PbSiTe3 (P-31m)

PbSiTe3 was derived from SnSiTe3 (P-31m; itself a constructed crystal) by replacing Sn by Pb.

How was it computed?
r2SCAN+rVV10: meta-GGA DFT (our DFT code), gave the structure
HSE06: hybrid DFT (our DFT code), at the r2SCAN+rVV10 geometry
rVV10: plane-wave DFT (our DFT code), relaxed for itself
HSEsol: hybrid DFT (our DFT code), at the r2SCAN+rVV10 geometry

Computing times, on virtual CPUs of a shared Intel Xeon server
Method | k-points | One run
r2SCAN+rVV10 (our DFT code) | 5×5×4 | 90 s on 1 CPU
r2SCAN+rVV10 (VASP) | 5×5×4 | not given
rVV10 (our DFT code) | 5×5×4 | 51 s on 1 CPU
r2SCAN+rVV10+SOC (our DFT code) | 5×5×4 | 53 s on 4 CPUs
HSE06 (our DFT code) | 5×5×4 | 2.1 min on 6 CPUs
HSEsol (our DFT code) | 5×5×4 | 68 s on 6 CPUs
One run is the wall time to compute the 10-atom cell from scratch, at fixed geometry with those k-points, plus any analysis of its bands, orbitals and charges, which differs between methods.

A machine-learned potential finds that this structure, once disturbed, distorts and gains at least 7 meV per atom. HSE06 tends to make a metal's bands too wide and its moments too large, so a GGA is often nearer to measurement. HSEsol tends to make a metal's bands too wide and its moments too large, so a GGA is often nearer to measurement. HSEsol is HSE06's screened hybrid on PBEsol in place of PBE. The density of states is a broadened average over interpolated bands, and can be 20% or more from the value at the Fermi level itself.

Where are the atoms?
data_PbSiTe3
_symmetry_space_group_name_H-M 'P-31m'
_symmetry_Int_Tables_number 162
_cell_length_a 7.248
_cell_length_b 7.248
_cell_length_c 7.105
_cell_angle_alpha 90
_cell_angle_beta 90
_cell_angle_gamma 120
loop_
_atom_site_label
_atom_site_fract_x
_atom_site_fract_y
_atom_site_fract_z
Si1 0 0 0.1659
Pb1 0.3333 0.6667 0
Te1 0 0.3264 0.2857

What does the calculation predict?
Property | Method and value
Formation energy (eV/atom) | r2SCAN+rVV10 gives −0.202, rVV10 gives −0.136
Volume per atom (Å³) | r2SCAN+rVV10 gives 32.33, rVV10 gives 33.51
Bulk modulus (GPa) | rVV10 gives 28
Density of states within 0.4 eV of E_F (states/eV per atom) | r2SCAN+rVV10 gives 0.47, HSE06 gives 0.41, rVV10 gives 0.56, HSEsol gives 0.41

It has no band gap in r2SCAN+rVV10, and the states at the Fermi level are mainly Te p. It has none in HSE06 or HSEsol either.

What is known of its stability?
At 0 K, r2SCAN+rVV10 finds no imaginary vibration at the zone centre.